Relaxed surfaces of MgZnSi2P4 (I-4)

Miller indices refer to the conventional cell with roughly a = 5.6 Å, c = 10.4 Å. A slab's termination, or an adsorbate's site, needn't be the most stable one. Unless it was free, the lattice is the bulk crystal's, which may come from another functional.

A (100) slab with H added as an adsorbate (1 H, 3 Mg, 12 P, 6 Si and 3 Zn atoms, net moment 1 μB), relaxed in r2SCAN with the first 14 atoms held:
25
Lattice="5.5245 0 0 0 10.4346 0 0 0 22.5112" pbc="T T F"
P 1.835 4.628 5.995
P 3.574 6.144 6.09
Si 0.011 5.307 7.334
Si 2.481 7.824 7.31
Mg 0.566 9.637 7.417
Zn 2.476 3.04 7.554
P 4.418 3.745 8.555
P 3.926 9.138 8.582
P 1.401 1.269 8.69
P 1.196 6.616 8.71
Si 2.762 0.038 10.006
Si 0 2.455 10.006
Mg 2.762 5.15 10.006
Zn 0 8.068 10.006
P 4.229 1.127 11.306
P 4.258 6.564 11.392
P 1.55 9.235 11.421
P 1.213 3.745 11.453
Zn 3.131 2.871 12.44
Si 2.653 7.656 12.549
Si 5.52 5.2 12.744
Mg 5.207 8.568 12.982
P 1.218 6.725 13.944
P 4.349 3.898 14.124
H 3.439 4.924 14.504

A (100) slab with H added as an adsorbate (1 H, 3 Mg, 12 P, 6 Si and 3 Zn atoms, net moment 1 μB), relaxed in r2SCAN with the first 14 atoms held:
25
Lattice="5.5245 0 0 0 10.4346 0 0 0 22.5112" pbc="T T F"
P 1.835 4.628 5.995
P 3.574 6.144 6.09
Si 0.011 5.307 7.334
Si 2.481 7.824 7.31
Mg 0.566 9.637 7.417
Zn 2.476 3.04 7.554
P 4.418 3.745 8.555
P 3.926 9.138 8.582
P 1.401 1.269 8.69
P 1.196 6.616 8.71
Si 2.762 0.038 10.006
Si 0 2.455 10.006
Mg 2.762 5.15 10.006
Zn 0 8.068 10.006
P 4.109 1.3 11.301
P 4.306 6.618 11.345
P 1.648 9.138 11.441
P 1.065 3.747 11.453
Zn 2.97 2.992 12.47
Mg 5.067 9.784 12.569
Si 5.372 5.209 12.72
Si 3.172 7.971 12.764
P 2.012 6.048 13.597
P 3.628 4.516 14.092
H 1.624 6.37 14.92

A (100) slab with H added as an adsorbate (1 H, 3 Mg, 12 P, 6 Si and 3 Zn atoms, net moment 0.6 μB), relaxed in r2SCAN with the first 14 atoms held:
25
Lattice="5.5245 0 0 0 10.4346 0 0 0 22.5112" pbc="T T F"
P 1.835 4.628 5.995
P 3.574 6.144 6.09
Si 0.011 5.307 7.334
Si 2.481 7.824 7.31
Mg 0.566 9.637 7.417
Zn 2.476 3.04 7.554
P 4.418 3.745 8.555
P 3.926 9.138 8.582
P 1.401 1.269 8.69
P 1.196 6.616 8.71
Si 2.762 0.038 10.006
Si 0 2.455 10.006
Mg 2.762 5.15 10.006
Zn 0 8.068 10.006
P 4.114 1.256 11.328
P 1.09 3.761 11.431
P 4.328 6.645 11.387
P 1.6 9.156 11.472
Mg 4.873 9.52 12.418
Zn 3.008 3.023 12.466
Si 2.752 7.583 12.632
Si 5.438 5.222 12.763
H 3.561 8.546 13.586
P 1.759 6.063 13.959
P 3.665 4.543 14.074

A (100) slab with H added as an adsorbate (1 H, 3 Mg, 12 P, 6 Si and 3 Zn atoms, net moment 1 μB), relaxed in r2SCAN with the first 14 atoms held:
25
Lattice="5.5245 0 0 0 10.4346 0 0 0 22.5112" pbc="T T F"
P 1.835 4.628 5.995
P 3.574 6.144 6.09
Si 0.011 5.307 7.334
Si 2.481 7.824 7.31
Mg 0.566 9.637 7.417
Zn 2.476 3.04 7.554
P 4.418 3.745 8.555
P 3.926 9.138 8.582
P 1.401 1.269 8.69
P 1.196 6.616 8.71
Si 2.762 0.038 10.006
Si 0 2.455 10.006
Mg 2.762 5.15 10.006
Zn 0 8.068 10.006
P 4.094 1.326 11.316
P 4.265 6.621 11.256
P 1.098 3.759 11.447
P 1.668 9.111 11.475
Zn 2.993 3.087 12.516
Si 5.372 5.261 12.587
Mg 5.101 9.815 12.591
Si 3.303 7.928 12.773
H 0.968 5.978 13.317
P 3.875 4.56 14.102
P 2.746 6.419 14.442

A (100) slab (3 Mg, 12 P, 6 Si and 3 Zn atoms), relaxed in r2SCAN with the first 14 atoms held:
24
Lattice="5.5245 0 0 0 10.4346 0 0 0 22.5112" pbc="T T F"
P 1.835 4.628 5.995
P 3.574 6.144 6.09
Si 0.011 5.307 7.334
Si 2.481 7.824 7.31
Mg 0.566 9.637 7.417
Zn 2.476 3.04 7.554
P 4.418 3.745 8.555
P 3.926 9.138 8.582
P 1.401 1.269 8.69
P 1.196 6.616 8.71
Si 2.762 0.038 10.006
Si 0 2.455 10.006
Mg 2.762 5.15 10.006
Zn 0 8.068 10.006
P 4.124 1.269 11.322
P 4.327 6.616 11.301
P 1.599 9.139 11.43
P 1.106 3.745 11.457
Zn 3.049 3.041 12.457
Mg 4.958 9.637 12.596
Si 5.513 5.308 12.676
Si 3.043 7.824 12.701
P 1.951 6.144 13.921
P 3.689 4.628 14.016
